Relaxed structures from a DFT study of Mo on Zr's site in free-standing monolayer 1T-ZrSe2

They can include metastable forms and reference structures, such as a clean host or a free molecule. Learned potentials proposed many of the starting structures, and made any amorphous part.

A slab (MoSe72Zr35, charge -1, net moment 3 μB), relaxed in HSE06:
108
Lattice="22.7534 0 0 -11.3767 19.705 0 0 0 19" pbc="T T F"
Se 1.851 1.073 7.926
Se 5.671 1.087 7.943
Se 9.476 1.092 7.946
Se 13.277 1.092 7.947
Se 17.083 1.087 7.945
Se 20.902 1.074 7.927
Se 7.58 4.375 7.942
Se 11.377 4.376 7.946
Se 15.174 4.375 7.942
Se 5.68 7.657 7.949
Se 9.479 7.658 7.94
Se 13.275 7.658 7.94
Se 17.074 7.657 7.949
Se -3.787 10.945 7.944
Se 3.787 10.945 7.944
Se 7.58 10.95 7.936
Se 11.377 10.948 7.923
Se 15.173 10.949 7.936
Se -5.688 14.243 7.937
Se -1.898 14.233 7.942
Se 1.898 14.233 7.943
Se 5.688 14.244 7.938
Se 9.479 14.254 7.925
Se 13.275 14.254 7.925
Se -7.596 17.528 7.931
Se -3.802 17.515 7.943
Se 0 17.516 7.942
Se 3.802 17.515 7.944
Se 7.596 17.528 7.932
Se 11.376 17.573 7.913
Se 0 4.365 7.952
Se 3.772 4.369 7.951
Se 18.981 4.369 7.952
Se -1.886 7.651 7.959
Se 1.886 7.651 7.958
Se 0 10.94 7.95
Mo 0 -0.001 9.5
Zr 3.698 -0.001 9.5
Zr 7.549 0 9.502
Zr 11.377 0 9.504
Zr 15.205 0 9.504
Zr 19.054 0.001 9.501
Zr -1.849 3.202 9.513
Zr 1.848 3.202 9.512
Zr 5.662 3.269 9.488
Zr 9.472 3.277 9.501
Zr 13.28 3.277 9.502
Zr 17.089 3.271 9.489
Zr -3.774 6.537 9.513
Zr 0 6.539 9.539
Zr 3.774 6.537 9.513
Zr 7.574 6.565 9.5
Zr 11.377 6.569 9.503
Zr 15.179 6.566 9.5
Zr -1.899 9.842 9.515
Zr 1.898 9.841 9.515
Zr -5.688 9.852 9.501
Zr 5.688 9.853 9.501
Zr 9.478 9.863 9.487
Zr 13.275 9.864 9.487
Zr -3.802 13.14 9.503
Zr 0 13.136 9.501
Zr 3.803 13.139 9.503
Zr -7.602 13.168 9.488
Zr 7.603 13.168 9.488
Zr 11.376 13.167 9.462
Zr -5.714 16.436 9.514
Zr -1.905 16.428 9.504
Zr 1.903 16.428 9.505
Zr 5.712 16.435 9.516
Zr -9.529 16.502 9.488
Zr 9.526 16.504 9.489
Se 9.491 12.054 11.043
Se 13.262 12.053 11.043
Se 11.377 15.339 11.049
Se 0 2.131 11.087
Se 3.78 2.177 11.07
Se 7.573 2.19 11.062
Se 11.376 2.19 11.065
Se 15.18 2.19 11.063
Se 18.974 2.177 11.071
Se -1.898 5.451 11.076
Se 1.898 5.45 11.075
Se 5.688 5.462 11.065
Se 9.478 5.473 11.062
Se 13.275 5.473 11.062
Se 17.065 5.462 11.066
Se -3.797 8.755 11.066
Se 0 8.756 11.078
Se 3.797 8.755 11.066
Se 7.589 8.76 11.058
Se 11.377 8.766 11.052
Se 15.164 8.761 11.058
Se -5.698 12.047 11.053
Se -1.899 12.045 11.063
Se 1.898 12.045 11.063
Se 5.698 12.047 11.054
Se -7.605 15.335 11.05
Se -3.798 15.329 11.062
Se 0 15.328 11.06
Se 3.798 15.329 11.063
Se 7.605 15.336 11.051
Se -9.526 18.631 11.074
Se -5.708 18.617 11.059
Se -1.902 18.612 11.06
Se 1.901 18.612 11.06
Se 5.707 18.617 11.061
Se 9.526 18.631 11.075

A slab (MoSe72Zr35, charge -2, net moment 2 μB), relaxed in r2SCAN+rVV10:
108
Lattice="22.7573 0 0 -11.3786 19.7084 0 0 0 19" pbc="T T F"
Se 1.84 1.063 7.912
Se 5.667 1.083 7.93
Se 9.476 1.088 7.935
Se 13.281 1.087 7.938
Se 17.088 1.081 7.936
Se 20.912 1.062 7.913
Se 0.001 4.365 7.921
Se 3.77 4.37 7.931
Se 7.58 4.379 7.92
Se 11.378 4.379 7.931
Se 15.177 4.376 7.92
Se 18.984 4.367 7.929
Se -1.888 7.659 7.936
Se 1.889 7.661 7.94
Se 5.68 7.667 7.938
Se 9.48 7.669 7.931
Se 13.274 7.668 7.928
Se 17.075 7.664 7.929
Se 0.002 10.95 7.948
Se -3.789 10.953 7.931
Se 3.79 10.955 7.942
Se 7.581 10.961 7.944
Se 11.376 10.958 7.925
Se 15.172 10.959 7.934
Se -5.693 14.246 7.939
Se -1.896 14.236 7.945
Se 9.481 14.258 7.941
Se 13.272 14.258 7.934
Se -7.601 17.527 7.926
Se -3.804 17.514 7.942
Se 0.002 17.514 7.94
Se 7.599 17.526 7.935
Se 11.377 17.578 7.916
Se 1.9 14.236 7.952
Se 5.692 14.246 7.951
Se 3.804 17.513 7.951
Mo -0.001 -0.002 9.498
Zr 3.695 -0.001 9.497
Zr 7.55 0 9.497
Zr 11.379 -0.001 9.502
Zr 15.207 -0.001 9.505
Zr 19.058 0 9.501
Zr 1.845 3.207 9.495
Zr 20.904 3.205 9.493
Zr 5.659 3.27 9.472
Zr 9.471 3.279 9.489
Zr 13.281 3.279 9.49
Zr 17.09 3.272 9.475
Zr -3.776 6.541 9.493
Zr 0 6.54 9.516
Zr 3.776 6.541 9.499
Zr 7.575 6.566 9.491
Zr 11.378 6.572 9.493
Zr 15.181 6.568 9.488
Zr -1.898 9.843 9.508
Zr 1.898 9.842 9.514
Zr -5.689 9.854 9.494
Zr 5.69 9.855 9.508
Zr 9.479 9.864 9.497
Zr 13.276 9.866 9.491
Zr -3.804 13.14 9.507
Zr 0 13.136 9.512
Zr 3.803 13.139 9.521
Zr -7.603 13.167 9.498
Zr 7.604 13.169 9.51
Zr 11.377 13.166 9.483
Zr -5.715 16.438 9.518
Zr -1.906 16.427 9.511
Zr 1.905 16.428 9.517
Zr 5.715 16.435 9.531
Zr 9.53 16.506 9.503
Zr 13.228 16.5 9.499
Se -0.001 2.128 11.077
Se 3.778 2.18 11.065
Se 7.572 2.192 11.053
Se 11.378 2.193 11.063
Se 15.184 2.194 11.057
Se 18.98 2.182 11.068
Se -1.897 5.447 11.059
Se 1.894 5.445 11.061
Se 5.685 5.458 11.057
Se 9.48 5.47 11.056
Se 13.278 5.471 11.055
Se 17.071 5.461 11.054
Se -3.797 8.746 11.058
Se -0.003 8.747 11.078
Se 3.794 8.744 11.067
Se 7.589 8.752 11.071
Se 11.38 8.757 11.057
Se 15.17 8.754 11.062
Se -5.698 12.041 11.062
Se -1.901 12.038 11.071
Se 1.896 12.039 11.079
Se 5.698 12.041 11.075
Se 9.493 12.049 11.068
Se 13.269 12.048 11.061
Se -7.607 15.338 11.062
Se -3.801 15.329 11.077
Se -0.002 15.328 11.074
Se 3.798 15.331 11.088
Se 7.609 15.341 11.072
Se 11.381 15.345 11.075
Se -9.536 18.642 11.082
Se -5.712 18.623 11.062
Se -1.905 18.619 11.064
Se 1.901 18.62 11.068
Se 5.712 18.626 11.071
Se 9.536 18.643 11.087

A slab (MoSe72Zr35, charge -2, net moment 4 μB), relaxed in r2SCAN+rVV10:
108
Lattice="22.7573 0 0 -11.3786 19.7084 0 0 0 19" pbc="T T F"
Se 1.845 1.064 7.917
Se 5.67 1.082 7.932
Se 9.479 1.088 7.936
Se 13.282 1.089 7.932
Se 17.089 1.08 7.934
Se 20.911 1.067 7.92
Se 0.002 4.367 7.934
Se 3.771 4.37 7.934
Se 7.582 4.378 7.928
Se 11.379 4.377 7.927
Se 15.179 4.376 7.926
Se 18.985 4.37 7.929
Se -1.884 7.658 7.944
Se 1.887 7.66 7.942
Se 5.682 7.665 7.941
Se 9.481 7.667 7.927
Se 13.28 7.668 7.931
Se 17.076 7.664 7.927
Se 0.001 10.948 7.944
Se -3.785 10.952 7.942
Se 3.791 10.953 7.947
Se 7.583 10.958 7.94
Se 11.379 10.957 7.93
Se 15.175 10.956 7.93
Se -5.689 14.246 7.945
Se -1.896 14.234 7.94
Se 5.69 14.246 7.946
Se 9.481 14.259 7.939
Se 13.276 14.256 7.932
Se -7.596 17.524 7.935
Se -3.802 17.512 7.942
Se 0.003 17.513 7.944
Se 3.805 17.512 7.945
Se 7.599 17.525 7.939
Se 11.382 17.576 7.92
Se 1.9 14.235 7.951
Mo 0 -0.001 9.5
Zr 3.702 -0.001 9.5
Zr 11.378 0 9.501
Zr 15.201 0.003 9.501
Zr 19.051 0.003 9.499
Zr 1.846 3.207 9.5
Zr 20.898 3.214 9.498
Zr 5.665 3.27 9.474
Zr 9.477 3.279 9.493
Zr 13.282 3.282 9.49
Zr 17.089 3.275 9.474
Zr -3.782 6.548 9.499
Zr -0.004 6.544 9.524
Zr 3.776 6.543 9.502
Zr 7.58 6.567 9.495
Zr 11.382 6.571 9.493
Zr 15.181 6.569 9.492
Zr -1.902 9.846 9.51
Zr 1.894 9.846 9.515
Zr -5.689 9.854 9.5
Zr 5.689 9.854 9.506
Zr 9.484 9.861 9.495
Zr 13.28 9.865 9.494
Zr -3.803 13.141 9.51
Zr -0.003 13.138 9.514
Zr 3.798 13.14 9.515
Zr -7.595 13.16 9.502
Zr 7.605 13.166 9.505
Zr 11.382 13.166 9.479
Zr -5.714 16.437 9.525
Zr -1.906 16.426 9.513
Zr 1.899 16.43 9.512
Zr 5.709 16.436 9.528
Zr -9.523 16.493 9.501
Zr 9.527 16.504 9.502
Zr -3.823 19.706 9.501
Se -0.004 2.132 11.079
Se 3.778 2.182 11.063
Se 7.572 2.195 11.058
Se 11.376 2.195 11.059
Se 15.182 2.197 11.06
Se 18.975 2.184 11.065
Se 1.896 5.447 11.065
Se -1.9 5.452 11.069
Se 5.686 5.46 11.061
Se 9.478 5.471 11.056
Se 13.276 5.474 11.064
Se 17.067 5.461 11.056
Se -0.002 8.75 11.076
Se 3.794 8.749 11.07
Se -3.798 8.751 11.072
Se 7.588 8.755 11.063
Se 11.38 8.761 11.063
Se 15.165 8.755 11.06
Se -5.698 12.044 11.074
Se -1.903 12.04 11.074
Se 1.896 12.043 11.082
Se 5.697 12.044 11.069
Se 9.492 12.05 11.065
Se 13.264 12.051 11.058
Se -7.606 15.338 11.071
Se -3.802 15.332 11.076
Se -0.001 15.332 11.078
Se 3.797 15.333 11.078
Se 7.608 15.341 11.07
Se 11.378 15.343 11.068
Se -9.533 18.641 11.081
Se -5.712 18.627 11.066
Se -1.904 18.62 11.07
Se 1.899 18.621 11.067
Se 5.708 18.628 11.07
Se 9.532 18.645 11.083

A slab (MoSe72Zr35, charge -2, net moment 2 μB), relaxed in HSE06:
108
Lattice="22.7534 0 0 -11.3767 19.705 0 0 0 19" pbc="T T F"
Se 1.847 1.07 7.924
Se 5.669 1.085 7.936
Se 9.474 1.089 7.939
Se 13.278 1.089 7.938
Se 17.084 1.085 7.941
Se 20.904 1.071 7.924
Se 0 4.366 7.938
Se 3.77 4.37 7.941
Se 7.579 4.377 7.923
Se 11.376 4.378 7.934
Se 15.174 4.377 7.927
Se 18.981 4.37 7.943
Se -1.888 7.657 7.95
Se 1.886 7.657 7.944
Se 5.677 7.663 7.939
Se 9.479 7.665 7.926
Se 13.274 7.665 7.932
Se 17.074 7.663 7.939
Se -0.002 10.946 7.949
Se -3.788 10.95 7.938
Se 3.788 10.95 7.935
Se 7.579 10.957 7.936
Se 11.377 10.954 7.919
Se 15.172 10.957 7.939
Se -5.691 14.245 7.945
Se -1.898 14.234 7.943
Se 1.896 14.235 7.946
Se 5.689 14.245 7.939
Se 9.479 14.256 7.935
Se 13.273 14.255 7.933
Se -7.597 17.525 7.933
Se -3.804 17.513 7.945
Se 0 17.513 7.937
Se 3.802 17.514 7.946
Se 7.597 17.525 7.933
Se 11.376 17.571 7.92
Mo 0 -0.001 9.501
Zr 3.697 0 9.5
Zr 7.549 0.002 9.499
Zr 11.376 0 9.499
Zr 15.205 0 9.501
Zr 19.053 0 9.501
Zr -1.848 3.205 9.506
Zr 1.85 3.207 9.503
Zr 5.663 3.273 9.478
Zr 9.471 3.28 9.489
Zr 13.279 3.279 9.491
Zr 17.088 3.275 9.481
Zr -3.773 6.54 9.504
Zr 0.002 6.544 9.527
Zr 3.776 6.541 9.502
Zr 7.574 6.568 9.489
Zr 11.375 6.571 9.493
Zr 15.177 6.569 9.492
Zr -1.897 9.843 9.513
Zr 1.9 9.843 9.511
Zr -5.688 9.853 9.5
Zr 5.689 9.853 9.498
Zr 9.477 9.862 9.486
Zr 13.273 9.865 9.488
Zr -3.801 13.138 9.509
Zr 0.002 13.135 9.504
Zr 3.802 13.136 9.507
Zr -7.602 13.166 9.498
Zr 7.603 13.165 9.496
Zr 11.374 13.163 9.474
Zr -5.713 16.434 9.52
Zr -1.904 16.426 9.508
Zr 1.904 16.425 9.508
Zr 5.709 16.43 9.52
Zr 9.524 16.501 9.498
Zr 13.223 16.498 9.497
Se 11.377 8.759 11.049
Se 0.002 2.133 11.08
Se 3.781 2.181 11.068
Se 7.575 2.192 11.053
Se 11.376 2.193 11.06
Se 15.18 2.193 11.055
Se 18.974 2.181 11.069
Se 1.899 5.45 11.065
Se -1.896 5.452 11.07
Se 5.688 5.462 11.059
Se 9.48 5.471 11.051
Se 13.274 5.472 11.056
Se 17.067 5.461 11.057
Se -3.795 8.749 11.063
Se 3.798 8.749 11.061
Se 0.002 8.752 11.081
Se 7.589 8.756 11.062
Se 15.165 8.755 11.062
Se -5.696 12.043 11.063
Se -1.896 12.041 11.067
Se 1.898 12.041 11.071
Se 5.699 12.042 11.058
Se 9.489 12.048 11.055
Se 13.264 12.048 11.052
Se -7.603 15.336 11.059
Se -3.796 15.329 11.074
Se 0.002 15.327 11.064
Se 3.798 15.328 11.074
Se 7.606 15.336 11.059
Se 11.377 15.339 11.064
Se -9.527 18.635 11.08
Se -5.707 18.621 11.06
Se -1.901 18.616 11.061
Se 1.902 18.616 11.059
Se 5.707 18.62 11.064
Se 9.528 18.635 11.078

A slab (MoSe72Zr35, charge +2), relaxed in HSE06:
108
Lattice="22.7534 0 0 -11.3767 19.705 0 0 0 19" pbc="T T F"
Se -1.9 14.233 7.848
Se 11.358 17.567 7.83
Se 5.616 1.111 7.913
Se 9.459 1.116 7.923
Se 13.286 1.104 7.949
Se -1.893 7.618 7.943
Se 1.884 7.635 7.949
Se 17.066 7.634 7.945
Se -3.806 10.915 7.884
Se -0.001 10.93 7.884
Se 3.803 10.934 7.911
Se 15.142 10.937 7.908
Se 7.598 10.953 7.937
Se -5.715 14.21 7.858
Se 1.905 14.241 7.875
Se 5.706 14.24 7.92
Se 13.23 14.26 7.901
Se -7.617 17.517 7.887
Se 0.008 17.545 7.885
Se 3.812 17.549 7.919
Se -3.796 17.551 7.86
Se 1.773 1.126 7.985
Se 17.131 1.08 7.996
Se 19.034 4.313 8.032
Se 3.729 4.358 8.018
Se 7.559 4.371 7.969
Se 11.374 4.373 7.967
Se 15.193 4.357 7.983
Se 5.689 7.659 7.952
Se 9.475 7.658 7.961
Se 13.272 7.651 7.959
Se 11.369 10.955 7.953
Se 9.488 14.297 7.975
Se 7.631 17.524 7.995
Se 20.982 1.019 8.127
Se 0 4.316 8.056
Mo -11.186 19.468 9.16
Zr -3.78 13.125 9.402
Zr 0.003 13.126 9.415
Zr 3.782 13.137 9.446
Zr -5.641 16.397 9.365
Zr -1.884 16.411 9.407
Zr 1.877 16.419 9.444
Zr 7.621 0.017 9.469
Zr 11.389 0.01 9.492
Zr 15.167 0.019 9.526
Zr 5.663 3.313 9.536
Zr 9.47 3.294 9.529
Zr 13.277 3.289 9.534
Zr 18.959 6.536 9.521
Zr -0.014 6.606 9.528
Zr 3.799 6.576 9.509
Zr 7.591 6.571 9.527
Zr 11.38 6.556 9.522
Zr 15.166 6.557 9.526
Zr 5.674 9.839 9.506
Zr 9.486 9.838 9.523
Zr 13.26 9.838 9.516
Zr 17.076 9.815 9.482
Zr -1.905 9.856 9.455
Zr 1.896 9.861 9.465
Zr 7.562 13.086 9.482
Zr 11.354 13.127 9.52
Zr 15.188 13.063 9.45
Zr -9.38 16.315 9.496
Zr 5.637 16.425 9.465
Zr -7.505 19.68 9.479
Zr 17.087 3.281 9.562
Zr 7.569 19.686 9.619
Zr -1.84 3.28 9.725
Zr 1.847 3.364 9.726
Zr 9.363 16.364 9.65
Se -9.686 18.674 10.94
Se 9.728 18.692 10.938
Se -3.792 8.782 11.046
Se -5.686 12.074 11.01
Se -1.904 12.061 10.991
Se 1.878 12.061 11.01
Se 5.677 12.069 11.047
Se 13.291 12.059 11.048
Se -3.805 15.328 10.966
Se -0.019 15.326 10.989
Se 3.775 15.323 11.023
Se -7.56 15.356 11.028
Se 11.423 15.359 11.05
Se -5.734 18.566 11.018
Se -1.933 18.587 11.015
Se 1.877 18.591 11.043
Se 0.046 2.021 11.062
Se 3.792 2.098 11.086
Se 7.566 2.158 11.062
Se 11.366 2.17 11.071
Se 15.164 2.174 11.099
Se -1.895 5.519 11.146
Se 5.674 5.472 11.092
Se 9.473 5.47 11.089
Se 13.27 5.473 11.093
Se 17.071 5.478 11.1
Se -0.008 8.789 11.051
Se 3.782 8.786 11.061
Se 7.574 8.765 11.076
Se 11.376 8.763 11.083
Se 15.179 8.767 11.063
Se 9.47 12.055 11.072
Se 7.543 15.331 11.121
Se 5.675 18.572 11.105
Se 18.947 2.157 11.17
Se 1.897 5.542 11.155

A slab (MoSe72Zr35, charge +2), relaxed in HSE06:
108
Lattice="22.7534 0 0 -11.3767 19.705 0 0 0 19" pbc="T T F"
Se 5.714 1.115 7.88
Se -0.069 4.329 7.928
Se 3.85 4.404 7.858
Se -1.911 7.634 7.934
Se 1.91 7.646 7.906
Se 5.717 7.66 7.94
Se -3.804 10.935 7.927
Se 0.002 10.941 7.902
Se 3.808 10.941 7.915
Se 7.615 10.947 7.945
Se -5.698 14.23 7.909
Se -1.898 14.235 7.906
Se 1.902 14.237 7.906
Se 5.711 14.23 7.916
Se 9.508 14.197 7.873
Se 13.257 14.213 7.899
Se -7.6 17.504 7.852
Se -3.797 17.528 7.911
Se 0.001 17.534 7.935
Se 3.802 17.544 7.944
Se 7.596 17.584 7.946
Se 1.706 1.044 7.987
Se 21.023 0.964 8.047
Se 9.497 1.108 7.96
Se 13.3 1.114 7.988
Se 17.091 1.13 7.976
Se 18.954 4.319 7.982
Se 7.613 4.385 7.958
Se 11.396 4.381 8.008
Se 15.179 4.372 8.03
Se 13.283 7.649 8.007
Se 17.066 7.624 7.981
Se 9.506 7.656 7.988
Se 11.388 10.932 7.97
Se 15.166 10.928 7.957
Se 11.33 17.761 8.057
Zr 3.756 0.039 9.329
Zr 2.003 3.302 9.306
Zr 9.5 16.297 9.343
Zr 13.257 16.417 9.394
Zr 18.828 0.029 9.521
Zr 5.732 3.286 9.491
Zr 9.492 3.281 9.549
Zr 20.794 3.356 9.535
Zr -3.799 6.617 9.528
Zr 0.04 6.569 9.459
Zr 3.807 6.59 9.501
Zr 7.596 6.572 9.539
Zr 5.693 9.841 9.488
Zr 9.489 9.847 9.547
Zr -5.687 9.876 9.509
Zr -1.881 9.854 9.465
Zr 1.897 9.864 9.462
Zr -3.79 13.146 9.47
Zr -0.011 13.139 9.469
Zr 3.78 13.135 9.465
Zr 7.56 13.097 9.511
Zr 11.41 13.099 9.523
Zr -7.571 13.155 9.479
Zr -5.703 16.439 9.456
Zr -1.903 16.416 9.476
Zr 1.894 16.407 9.474
Zr 5.696 16.393 9.466
Zr -3.819 19.689 9.49
Zr -0.035 19.697 9.518
Zr 3.725 19.689 9.542
Zr 13.259 3.293 9.594
Zr 17.023 3.314 9.631
Zr 11.369 6.57 9.581
Zr 15.157 6.576 9.589
Zr 13.284 9.839 9.551
Mo 22.447 0.095 9.822
Se -9.61 18.683 10.895
Se 0.082 2.103 11.045
Se 3.747 2.174 10.974
Se 1.907 5.42 10.994
Se 0.01 8.739 11.025
Se 3.788 8.762 11.045
Se -1.894 12.04 11.029
Se 1.898 12.039 11.028
Se -3.816 15.337 11.025
Se -0.003 15.321 11.035
Se 3.807 15.325 11.034
Se -7.629 15.374 11.015
Se 7.636 15.361 11.014
Se 11.358 15.368 11.006
Se -5.772 18.637 10.996
Se 7.552 2.17 11.07
Se 11.362 2.164 11.116
Se 15.167 2.157 11.138
Se 18.98 2.17 11.115
Se -1.843 5.432 11.092
Se 5.675 5.457 11.06
Se 9.471 5.467 11.118
Se 13.279 5.473 11.148
Se 17.099 5.492 11.136
Se -3.759 8.754 11.074
Se 7.572 8.766 11.085
Se 11.383 8.772 11.121
Se 15.192 8.782 11.112
Se -5.684 12.06 11.054
Se 5.687 12.056 11.052
Se 9.484 12.064 11.072
Se 13.29 12.077 11.079
Se -1.915 18.598 11.061
Se 1.908 18.582 11.086
Se 5.737 18.584 11.099
Se 9.551 18.61 11.145

A slab (MoSe72Zr35, charge +1, net moment 1 μB), relaxed in HSE06:
108
Lattice="22.7534 0 0 -11.3767 19.705 0 0 0 19" pbc="T T F"
Se 1.824 1.049 7.906
Se 5.68 1.094 7.905
Se 9.482 1.096 7.929
Se 13.288 1.094 7.942
Se -0.018 4.363 7.914
Se 3.783 4.369 7.909
Se 7.584 4.378 7.927
Se 11.382 4.381 7.94
Se 15.18 4.375 7.943
Se 18.981 4.353 7.938
Se -1.896 7.651 7.925
Se 1.892 7.657 7.919
Se 5.689 7.663 7.931
Se 9.484 7.668 7.942
Se 13.275 7.667 7.947
Se 17.068 7.659 7.936
Se -3.797 10.944 7.922
Se 0.003 10.945 7.918
Se 3.798 10.95 7.929
Se 7.59 10.959 7.947
Se 15.16 10.96 7.938
Se -5.7 14.235 7.926
Se -1.897 14.236 7.917
Se 1.906 14.236 7.927
Se 5.703 14.248 7.947
Se 13.253 14.267 7.942
Se -7.609 17.501 7.912
Se -3.798 17.517 7.917
Se 0.007 17.518 7.926
Se 3.816 17.519 7.945
Se 20.935 1.035 7.977
Se 17.102 1.078 7.962
Se 11.378 10.961 7.951
Se 9.486 14.268 7.972
Se 7.625 17.532 7.972
Se 11.356 17.611 7.972
Zr 3.74 0.006 9.432
Zr 1.867 3.234 9.446
Zr 7.567 0.001 9.481
Zr 11.378 0.001 9.493
Zr 15.189 0.001 9.51
Zr -1.875 3.249 9.503
Zr 5.671 3.276 9.471
Zr 9.475 3.28 9.493
Zr 13.275 3.28 9.502
Zr 17.074 3.274 9.501
Zr 3.781 6.55 9.48
Zr -3.783 6.554 9.492
Zr 0.006 6.553 9.488
Zr 7.577 6.565 9.494
Zr 11.376 6.567 9.507
Zr 15.171 6.566 9.505
Zr -5.686 9.848 9.492
Zr -1.894 9.848 9.478
Zr 1.899 9.847 9.485
Zr 5.687 9.852 9.496
Zr 9.476 9.854 9.506
Zr 13.268 9.859 9.511
Zr -7.586 13.14 9.497
Zr -3.794 13.143 9.476
Zr 0.002 13.136 9.478
Zr 3.799 13.138 9.495
Zr 7.594 13.152 9.512
Zr 11.364 13.151 9.515
Zr -9.488 16.435 9.505
Zr -5.693 16.439 9.483
Zr -1.895 16.425 9.483
Zr 1.902 16.425 9.493
Zr 5.702 16.429 9.522
Mo 11.39 19.675 9.498
Zr 19.014 0 9.554
Zr 9.498 16.471 9.571
Se 0.014 2.095 11.026
Se 3.76 2.165 11.026
Se 7.564 2.186 11.045
Se 1.892 5.438 11.031
Se 5.674 5.457 11.045
Se -0.003 8.749 11.043
Se 3.785 8.746 11.046
Se -3.789 8.754 11.049
Se -1.9 12.041 11.038
Se 1.891 12.039 11.046
Se -3.801 15.33 11.041
Se -0.005 15.325 11.045
Se -5.72 18.624 11.027
Se -1.908 18.611 11.044
Se -9.553 18.679 11.032
Se 11.372 2.187 11.059
Se 15.175 2.191 11.069
Se 18.979 2.199 11.083
Se -1.885 5.45 11.055
Se 9.472 5.469 11.06
Se 13.274 5.472 11.067
Se 17.074 5.47 11.061
Se 7.578 8.753 11.062
Se 11.374 8.76 11.07
Se 15.175 8.76 11.063
Se 5.684 12.041 11.061
Se 9.481 12.046 11.077
Se -5.693 12.054 11.051
Se 13.277 12.052 11.067
Se 3.791 15.326 11.062
Se 7.586 15.332 11.092
Se 11.4 15.339 11.09
Se -7.601 15.359 11.058
Se 1.895 18.609 11.058
Se 5.697 18.613 11.086
Se 9.553 18.65 11.095

A slab (MoSe72Zr35, charge +1, net moment 1 μB), relaxed in HSE06:
108
Lattice="22.7534 0 0 -11.3767 19.705 0 0 0 19" pbc="T T F"
Se 5.696 1.097 7.901
Se 9.484 1.103 7.938
Se 13.286 1.113 7.939
Se 17.061 1.14 7.873
Se -0.038 4.366 7.909
Se 3.795 4.391 7.9
Se 7.59 4.387 7.934
Se 18.966 4.362 7.939
Se -1.89 7.66 7.926
Se 1.895 7.653 7.927
Se 5.694 7.669 7.937
Se 17.061 7.661 7.94
Se 0.001 10.949 7.922
Se 3.796 10.941 7.926
Se -3.793 10.952 7.929
Se 7.603 10.957 7.939
Se 15.161 10.952 7.942
Se -5.692 14.245 7.928
Se -1.898 14.238 7.923
Se 1.896 14.236 7.911
Se 5.701 14.22 7.908
Se 9.516 14.212 7.875
Se 13.257 14.251 7.942
Se -7.619 17.496 7.911
Se -3.806 17.527 7.929
Se -0.008 17.529 7.927
Se 3.784 17.539 7.908
Se 7.6 17.528 7.891
Se 1.779 1.031 7.952
Se 21.002 1.001 7.998
Se 11.38 4.387 7.959
Se 15.166 4.385 7.955
Se 9.486 7.669 7.959
Se 13.27 7.667 7.957
Se 11.377 10.949 7.957
Se 11.365 17.692 7.998
Zr 3.726 0.039 9.392
Zr 18.851 0.066 9.36
Zr 1.893 3.22 9.392
Zr 9.479 16.299 9.363
Zr 5.689 16.426 9.429
Zr 7.545 -0.001 9.504
Zr 11.339 0.006 9.493
Zr 15.11 0 9.498
Zr -1.879 3.284 9.513
Zr 5.685 3.287 9.472
Zr 9.475 3.284 9.508
Zr 13.268 3.296 9.53
Zr 17.06 3.338 9.522
Zr 3.768 6.544 9.501
Zr -3.779 6.579 9.474
Zr 0.015 6.556 9.49
Zr 7.577 6.569 9.508
Zr 11.363 6.565 9.528
Zr 15.162 6.585 9.515
Zr 5.672 9.825 9.493
Zr 9.484 9.849 9.531
Zr 13.281 9.845 9.516
Zr -5.678 9.864 9.49
Zr -1.892 9.851 9.487
Zr 1.892 9.855 9.484
Zr -3.796 13.148 9.488
Zr -0.013 13.135 9.486
Zr 3.779 13.144 9.468
Zr 7.551 13.093 9.498
Zr 11.416 13.111 9.526
Zr -7.573 13.151 9.477
Zr -9.477 16.443 9.515
Zr -5.696 16.449 9.493
Zr -1.901 16.424 9.486
Zr 1.892 16.413 9.469
Mo 11.114 19.555 9.71
Se 0.011 2.089 10.998
Se 18.96 2.14 11.032
Se 3.764 2.178 11.004
Se 1.89 5.428 11.028
Se 0.001 8.75 11.045
Se -1.895 12.046 11.047
Se 1.902 12.048 11.04
Se -3.802 15.337 11.047
Se 0.004 15.334 11.041
Se 3.811 15.341 11.021
Se 7.622 15.386 11.008
Se 11.329 15.356 11.035
Se -5.735 18.635 11.03
Se 5.756 18.62 11.007
Se -9.566 18.676 11.002
Se 7.561 2.193 11.053
Se 11.368 2.184 11.07
Se 15.179 2.181 11.061
Se -1.889 5.453 11.057
Se 5.675 5.459 11.052
Se 9.473 5.474 11.077
Se 13.28 5.48 11.084
Se 17.086 5.482 11.071
Se -3.785 8.754 11.051
Se 3.79 8.763 11.053
Se 7.571 8.76 11.07
Se 11.382 8.767 11.085
Se 15.181 8.768 11.073
Se -5.691 12.056 11.052
Se 5.691 12.07 11.053
Se 9.473 12.061 11.062
Se 13.287 12.062 11.074
Se -7.603 15.349 11.06
Se -1.896 18.613 11.055
Se 1.917 18.606 11.053
Se 9.513 18.634 11.127
